Relaxed crystal structures

La3Cu2S2 (R-3m), relaxed in r2SCAN:
{"group": "R-3m", "cell": {"a": 4.167, "c": 33.292}, "sites": [["La", "3a", 0, 0, 0], ["La", "6c", 0, 0, 0.4381], ["S", "6c", 0, 0, 0.2826], ["Cu", "6c", 0, 0, 0.1663]]}

Sr13Cu2S5 (P3m1), relaxed in r2SCAN:
{"group": "P3m1", "cell": {"a": 4.278, "c": 46.478}, "sites": [["Sr", "1a", 0, 0, 0], ["Sr", "1b", "1/3", "2/3", 0.0754], ["Sr", "1c", "2/3", "1/3", 0.1503], ["Sr", "1a", 0, 0, 0.2253], ["Sr", "1b", "1/3", "2/3", 0.3002], ["Sr", "1c", "2/3", "1/3", 0.3759], ["Sr", "1a", 0, 0, 0.4542], ["Sr", "1b", "1/3", "2/3", 0.5311], ["Sr", "1c", "2/3", "1/3", 0.6072], ["Sr", "1a", 0, 0, 0.6831], ["Sr", "1b", "1/3", "2/3", 0.7586], ["Sr", "1c", "2/3", "1/3", 0.8338], ["Sr", "1a", 0, 0, 0.9114], ["S", "1c", "2/3", "1/3", 0.0383], ["S", "1a", 0, 0, 0.1133], ["S", "1b", "1/3", "2/3", 0.1883], ["S", "1c", "2/3", "1/3", 0.2633], ["S", "1a", 0, 0, 0.3385], ["Cu", "1b", "1/3", "2/3", 0.9539], ["Cu", "1c", "2/3", "1/3", 0.953]]}

Sr13Cu2S5 (P3m1), no spin, relaxed in r2SCAN:
{"group": "P3m1", "cell": {"a": 4.275, "c": 46.765}, "sites": [["Sr", "1a", 0, 0, 0], ["Sr", "1b", "1/3", "2/3", 0.0752], ["Sr", "1c", "2/3", "1/3", 0.1496], ["Sr", "1a", 0, 0, 0.2241], ["Sr", "1b", "1/3", "2/3", 0.2986], ["Sr", "1c", "2/3", "1/3", 0.3737], ["Sr", "1a", 0, 0, 0.4511], ["Sr", "1b", "1/3", "2/3", 0.5275], ["Sr", "1c", "2/3", "1/3", 0.6061], ["Sr", "1c", "2/3", "1/3", 0.6919], ["Sr", "1a", 0, 0, 0.7705], ["Sr", "1b", "1/3", "2/3", 0.8462], ["Sr", "1c", "2/3", "1/3", 0.9225], ["S", "1c", "2/3", "1/3", 0.0375], ["S", "1a", 0, 0, 0.1123], ["S", "1b", "1/3", "2/3", 0.1869], ["S", "1c", "2/3", "1/3", 0.2615], ["S", "1a", 0, 0, 0.3362], ["Cu", "1a", 0, 0, 0.6492], ["Cu", "1b", "1/3", "2/3", 0.6488]]}

Sr10Cu2S7 (P-3m1), no spin, relaxed in r2SCAN:
{"group": "P-3m1", "cell": {"a": 4.268, "c": 36.034}, "sites": [["S", "1a", 0, 0, 0], ["Sr", "2d", "1/3", "2/3", 0.0484], ["S", "2d", "2/3", "1/3", 0.0969], ["Sr", "2c", 0, 0, 0.1452], ["S", "2d", "1/3", "2/3", 0.1939], ["Sr", "2d", "2/3", "1/3", 0.2419], ["S", "2c", 0, 0, 0.291], ["Sr", "2d", "1/3", "2/3", 0.3397], ["Sr", "2c", 0, 0, 0.4441], ["Cu", "2d", "1/3", "2/3", 0.4998]]}

Sr6CuS3 (R3m), no spin, relaxed in r2SCAN:
{"group": "R3m", "cell": {"a": 4.275, "c": 129.344}, "sites": [["Sr", "3a", 0, 0, 0], ["Sr", "3a", 0, 0, 0.3605], ["Sr", "3a", 0, 0, 0.7208], ["Sr", "3a", 0, 0, 0.081], ["Sr", "3a", 0, 0, 0.4413], ["Sr", "3a", 0, 0, 0.8015], ["Sr", "3a", 0, 0, 0.162], ["Sr", "3a", 0, 0, 0.5233], ["Sr", "3a", 0, 0, 0.8851], ["Sr", "3a", 0, 0, 0.916], ["Sr", "3a", 0, 0, 0.2777], ["Sr", "3a", 0, 0, 0.6386], ["S", "3a", 0, 0, 0.6802], ["S", "3a", 0, 0, 0.0406], ["S", "3a", 0, 0, 0.4009], ["S", "3a", 0, 0, 0.7612], ["S", "3a", 0, 0, 0.1215], ["S", "3a", 0, 0, 0.4818], ["Cu", "3a", 0, 0, 0.234], ["Cu", "3a", 0, 0, 0.5672]]}

Sr11Cu2S7 (R3m), relaxed in r2SCAN:
{"group": "R3m", "cell": {"a": 4.269, "c": 118.509}, "sites": [["Sr", "3a", 0, 0, 0], ["Sr", "3a", 0, 0, 0.6963], ["Sr", "3a", 0, 0, 0.3924], ["Sr", "3a", 0, 0, 0.0885], ["Sr", "3a", 0, 0, 0.7846], ["Sr", "3a", 0, 0, 0.4808], ["Sr", "3a", 0, 0, 0.1769], ["Sr", "3a", 0, 0, 0.8733], ["Sr", "3a", 0, 0, 0.5707], ["Sr", "3a", 0, 0, 0.2674], ["Sr", "3a", 0, 0, 0.965], ["S", "3a", 0, 0, 0.3483], ["S", "3a", 0, 0, 0.0445], ["S", "3a", 0, 0, 0.7406], ["S", "3a", 0, 0, 0.4367], ["S", "3a", 0, 0, 0.1329], ["S", "3a", 0, 0, 0.829], ["S", "3a", 0, 0, 0.5252], ["Cu", "3a", 0, 0, 0.6485], ["Cu", "3a", 0, 0, 0.3147]]}

Sr11Cu2S7 (R3m), no spin, relaxed in r2SCAN:
{"group": "R3m", "cell": {"a": 4.27, "c": 118.659}, "sites": [["Sr", "3a", 0, 0, 0], ["Sr", "3a", 0, 0, 0.6963], ["Sr", "3a", 0, 0, 0.3924], ["Sr", "3a", 0, 0, 0.0884], ["Sr", "3a", 0, 0, 0.7845], ["Sr", "3a", 0, 0, 0.4805], ["Sr", "3a", 0, 0, 0.1765], ["Sr", "3a", 0, 0, 0.8729], ["Sr", "3a", 0, 0, 0.5711], ["Sr", "3a", 0, 0, 0.605], ["Sr", "3a", 0, 0, 0.3028], ["S", "3a", 0, 0, 0.3481], ["S", "3a", 0, 0, 0.0443], ["S", "3a", 0, 0, 0.7404], ["S", "3a", 0, 0, 0.4365], ["S", "3a", 0, 0, 0.1325], ["S", "3a", 0, 0, 0.8286], ["S", "3a", 0, 0, 0.5248], ["Cu", "3a", 0, 0, 0.2549], ["Cu", "3a", 0, 0, 0.9213]]}

La5CuS4 (Cm), relaxed in r2SCAN:
{"group": "Cm", "cell": {"a": 7.219, "b": 4.157, "c": 34.637, "beta": 93.23}, "sites": [["La", "2a", 0, 0, 0], ["La", "2a", 0.0655, 0, 0.1919], ["La", "2a", 0.1441, 0, 0.4874], ["La", "2a", 0.2229, 0, 0.7822], ["La", "2a", 0.3715, 0, 0.0941], ["La", "2a", 0.4511, 0, 0.3887], ["La", "2a", 0.5304, 0, 0.6841], ["La", "2a", 0.7581, 0, 0.2906], ["La", "2a", 0.8374, 0, 0.5855], ["La", "2a", 0.9173, 0, 0.8841], ["Cu", "2a", 0.2914, 0, 0.9427], ["Cu", "2a", 0.624, 0, 0.943], ["S", "2a", 0.1046, 0, 0.3397], ["S", "2a", 0.1838, 0, 0.6348], ["S", "2a", 0.4118, 0, 0.2412], ["S", "2a", 0.4908, 0, 0.5364], ["S", "2a", 0.5691, 0, 0.8315], ["S", "2a", 0.7192, 0, 0.1429], ["S", "2a", 0.7976, 0, 0.438], ["S", "2a", 0.8766, 0, 0.7333]]}
